Relaxed point defects in NbMo3Co4Si4 (Pm)

Each is one defect in a periodic cell, named by the atoms that it adds and removes. Nearby atoms may have rearranged, and its site needn't be the most stable one. Unless it was free, the lattice is the bulk crystal's, which may come from another functional.

One Nb vacancy (Co24Mo18Nb5Si24, net moment 10.2 μB), relaxed in r2SCAN:
71
Lattice="-6.0564 3.6151 6.8825 -6.0671 -3.6151 -6.9339 0.0053 -7.2303 6.9082" pbc="T T T"
Mo -6.206 -5.47 -4.729
Si -4.53 -3.606 -4.141
Co -3.908 -1.743 -3.084
Si -7.623 -1.903 -2.649
Nb -5.93 -7.267 -2.257
Mo -8.953 -3.613 -1.26
Mo -2.877 -3.602 -1.211
Si -4.771 -5.295 -0.963
Si -4.776 -1.924 -0.967
Co -6.944 -5.437 -0.44
Co -6.947 -1.779 -0.444
Co -5.179 -7.171 0.362
Co -5.178 -3.609 0.417
Co -5.174 -0.051 0.373
Co -11.254 0.002 0.412
Si -7.435 -7.219 0.794
Si -7.438 -3.6 0.787
Si -7.43 -0.002 0.805
Si -1.368 -0.005 0.849
Mo -3.195 -5.388 1.141
Mo -3.195 -1.831 1.139
Mo -9.225 -5.435 1.196
Mo -9.25 -1.754 1.211
Mo -6.195 -8.975 2.167
Mo -6.227 -5.419 2.228
Mo -6.206 -1.801 2.219
Si -4.374 -7.194 2.527
Si -10.437 -3.636 2.522
Si -4.365 -0.008 2.55
Si -4.393 -3.609 2.568
Co -8.231 -7.246 3.015
Co -8.219 -3.625 2.984
Co -2.173 -3.595 3.029
Co -8.265 0.001 3.007
Co -2.166 -0.008 3.015
Co -9.986 -5.431 3.845
Co -9.968 -1.852 3.804
Co -3.921 -5.415 3.858
Co -3.877 -1.806 3.851
Co -3.874 1.802 3.856
Si -7.756 -1.803 4.239
Si -7.75 1.813 4.217
Si -7.795 -5.414 4.277
Si -1.73 -5.426 4.291
Si -1.562 -1.717 4.295
Nb -5.92 -7.188 4.643
Nb -5.909 0 4.644
Nb -5.925 -3.624 4.667
Mo -8.929 -7.289 5.645
Mo -2.9 -7.318 5.701
Mo -2.868 -3.561 5.661
Mo -8.973 -3.529 5.672
Si -10.684 -5.419 6.085
Si -4.619 -5.429 6.101
Si -4.646 -1.805 6.089
Si -4.65 1.807 6.094
Co -6.918 -1.803 6.449
Co -6.916 1.805 6.441
Co -6.922 -5.419 6.456
Co -0.859 -5.431 6.475
Co -5.191 -3.617 7.309
Co -5.178 -0.001 7.297
Si -7.442 -3.618 7.71
Si -7.415 -0.002 7.722
Mo -9.229 -5.469 8.118
Mo -3.144 -5.411 8.125
Mo -6.189 -5.44 9.114
Mo -6.216 -1.801 9.135
Si -4.385 -3.623 9.478
Co -8.212 -3.593 9.882
Nb -5.917 -3.602 11.581

One Mo vacancy (Co24Mo17Nb6Si24, net moment 8.6 μB), relaxed in r2SCAN:
71
Lattice="-6.0564 3.6151 6.8825 -6.0671 -3.6151 -6.9339 0.0053 -7.2303 6.9082" pbc="T T T"
Mo -6.233 -5.438 -4.715
Co -3.949 -1.756 -3.078
Si -7.772 -1.805 -2.652
Nb -5.909 -7.189 -2.235
Nb -5.94 -3.611 -2.237
Mo -8.941 -3.617 -1.24
Si -4.512 -5.344 -0.842
Si -4.518 -1.879 -0.844
Co -6.886 -5.419 -0.456
Co -6.889 -1.802 -0.454
Co -5.189 -7.204 0.377
Co -5.203 -3.609 0.369
Co -11.234 0.012 0.392
Co -5.192 -0.026 0.389
Si -7.432 -7.231 0.787
Si -7.42 -3.611 0.802
Si -7.436 0 0.804
Si -1.367 0.01 0.828
Mo -9.208 -5.417 1.198
Mo -9.212 -1.814 1.192
Mo -3.15 -1.78 1.248
Mo -3.143 -5.447 1.252
Mo -6.217 -9.045 2.211
Mo -6.207 -5.43 2.208
Mo -6.236 -1.798 2.248
Si -4.399 -7.222 2.546
Si -10.464 -3.625 2.516
Si -4.392 -3.611 2.532
Si -10.431 -0.007 2.568
Si -4.403 0.001 2.56
Co -8.233 -7.232 2.988
Co -8.228 -3.585 3.013
Co -2.168 -3.612 3.002
Co -8.2 -0.001 2.981
Co -2.177 0.005 3.026
Co -9.983 -5.425 3.827
Co -10.007 -1.862 3.803
Co -3.921 -5.413 3.86
Co -3.93 -1.809 3.868
Co -3.925 1.802 3.866
Si -7.751 -5.424 4.239
Si -1.691 -5.421 4.26
Si -1.708 -1.805 4.276
Si -7.851 -1.729 4.36
Si -7.857 1.717 4.369
Nb -5.938 -3.576 4.647
Nb -5.904 -7.266 4.676
Nb -5.937 -0.003 4.675
Mo -8.939 -7.219 5.657
Mo -2.879 -7.201 5.695
Mo -8.935 -3.646 5.67
Mo -2.878 -3.624 5.678
Si -10.726 -5.427 6.053
Si -4.662 -5.423 6.089
Si -4.631 -1.815 6.112
Si -4.631 1.811 6.103
Co -6.913 -5.426 6.452
Co -0.854 -5.423 6.47
Co -6.88 -1.846 6.474
Co -6.883 1.836 6.474
Co -5.171 -3.634 7.322
Co -5.213 0 7.293
Si -7.51 -0.003 7.569
Si -7.424 -3.631 7.724
Mo -9.225 -5.421 8.09
Mo -3.161 -5.431 8.122
Mo -6.215 -1.791 9.104
Mo -6.236 -5.427 9.169
Si -4.392 -3.616 9.476
Co -8.224 -3.654 9.929
Nb -5.947 -3.664 11.564

One Co vacancy (Co23Mo18Nb6Si24, net moment 12.6 μB), relaxed in r2SCAN:
71
Lattice="-6.0564 3.6151 6.8825 -6.0671 -3.6151 -6.9339 0.0053 -7.2303 6.9082" pbc="T T T"
Mo -6.197 -5.358 -4.709
Co -3.94 -1.811 -3.05
Si -7.764 -1.815 -2.678
Nb -5.903 -3.617 -2.27
Nb -5.922 -7.27 -2.224
Mo -8.972 -3.57 -1.253
Mo -2.9 -3.623 -1.229
Si -4.657 -5.44 -0.799
Si -4.65 -1.808 -0.808
Si -10.778 -1.686 -0.701
Co -6.929 -5.419 -0.464
Co -6.922 -1.811 -0.468
Co -5.205 -7.261 0.414
Co -5.182 -3.615 0.402
Co -5.193 0 0.4
Si -7.444 -7.229 0.801
Si -7.426 -3.616 0.789
Si -7.447 -0.005 0.779
Si -1.237 -0.002 0.752
Mo -9.22 -5.408 1.202
Mo -3.156 -5.436 1.221
Mo -9.189 -1.834 1.228
Mo -3.132 -1.762 1.206
Mo -6.19 -9.109 2.189
Mo -6.206 -5.412 2.212
Mo -6.206 -1.802 2.218
Si -10.438 -0.005 2.458
Si -4.399 -7.232 2.565
Si -10.459 -3.614 2.551
Si -4.377 -3.6 2.554
Si -4.392 -0.003 2.571
Co -8.225 -7.238 2.978
Co -8.224 -3.618 2.998
Co -2.164 -3.6 3.011
Co -8.224 -0.01 2.995
Co -2.166 -0.005 3.008
Co -9.985 -1.808 3.843
Co -9.995 -5.429 3.852
Co -3.928 -5.415 3.859
Co -3.913 -1.804 3.87
Co -3.929 1.8 3.88
Si -7.769 -5.432 4.243
Si -7.78 1.804 4.229
Si -1.714 -5.416 4.253
Si -7.763 -1.81 4.264
Si -1.692 -1.798 4.281
Nb -5.927 -7.235 4.661
Nb -5.921 -3.615 4.662
Nb -5.913 0.041 4.685
Mo -8.987 -7.239 5.641
Mo -2.867 -7.229 5.691
Mo -8.973 -3.662 5.654
Mo -2.896 -3.606 5.674
Si -4.645 -5.424 6.098
Si -4.648 -1.79 6.107
Si -10.771 -5.551 6.204
Co -6.919 -5.427 6.442
Co -0.906 -5.388 6.441
Co -6.922 -1.808 6.45
Co -6.968 1.77 6.419
Co -5.177 -3.615 7.314
Co -5.197 0.026 7.329
Si -7.424 -3.617 7.691
Si -7.436 0 7.718
Mo -3.13 -5.465 8.118
Mo -9.183 -5.408 8.135
Mo -6.197 -5.43 9.124
Mo -6.197 -1.82 9.126
Si -4.372 -3.629 9.472
Co -8.226 -3.612 9.896
Nb -5.918 -3.618 11.575

One Si vacancy (Co24Mo18Nb6Si23, net moment 8.8 μB), relaxed in r2SCAN:
71
Lattice="-6.0564 3.6151 6.8825 -6.0671 -3.6151 -6.9339 0.0053 -7.2303 6.9082" pbc="T T T"
Mo -6.217 -5.422 -4.693
Co -3.939 -1.805 -3.09
Si -7.787 -1.821 -2.664
Nb -5.93 -7.225 -2.235
Nb -5.864 -3.488 -2.163
Mo -8.948 -3.643 -1.234
Mo -2.953 -3.422 -1.192
Si -4.611 -5.384 -0.804
Co -6.897 -5.416 -0.453
Co -6.891 -1.809 -0.465
Co -5.193 -7.216 0.399
Co -5.165 -3.523 0.38
Co -5.166 -0.095 0.369
Co -11.258 -0.009 0.372
Si -7.436 -7.232 0.793
Si -7.417 -3.608 0.8
Si -7.423 -0.006 0.785
Si -1.383 -0.018 0.831
Mo -3.317 -1.809 0.977
Mo -9.221 -5.412 1.192
Mo -3.15 -5.406 1.234
Mo -9.214 -1.812 1.195
Mo -6.216 -9.045 2.214
Mo -6.196 -5.402 2.196
Mo -6.225 -1.804 2.215
Si -10.449 -3.612 2.549
Si -10.458 -0.014 2.539
Si -4.394 -7.214 2.561
Si -4.383 -3.602 2.568
Si -4.382 -0.014 2.554
Co -8.218 -7.24 2.998
Co -8.227 -3.613 3.01
Co -2.17 -3.606 3.027
Co -8.227 -0.013 2.978
Co -2.166 -0.006 3.014
Co -9.968 -5.431 3.834
Co -9.979 -1.806 3.845
Co -3.917 -5.418 3.871
Co -3.926 -1.801 3.858
Co -3.925 1.8 3.857
Si -7.714 -5.455 4.244
Si -7.751 1.806 4.192
Si -1.737 -5.433 4.312
Si -7.798 -1.784 4.298
Si -1.665 -1.775 4.281
Nb -5.856 -7.373 4.741
Nb -5.924 -3.61 4.667
Nb -5.927 -0.005 4.655
Mo -8.943 -3.66 5.649
Mo -2.947 -7.421 5.714
Mo -8.942 -7.221 5.662
Mo -2.883 -3.556 5.68
Si -4.611 -5.459 6.094
Si -10.727 -5.428 6.077
Si -4.672 -1.803 6.108
Si -4.635 1.803 6.091
Co -6.897 -5.429 6.441
Co -6.902 1.806 6.443
Co -0.881 -5.443 6.471
Co -6.942 -1.785 6.459
Co -5.186 -3.631 7.308
Co -5.191 0.008 7.316
Si -7.433 -3.616 7.696
Si -7.441 0.02 7.722
Mo -9.224 -5.43 8.091
Mo -3.146 -5.438 8.13
Mo -6.19 -5.444 9.09
Mo -6.216 -1.803 9.144
Si -4.379 -3.62 9.465
Co -8.215 -3.602 9.888
Nb -5.923 -3.612 11.563
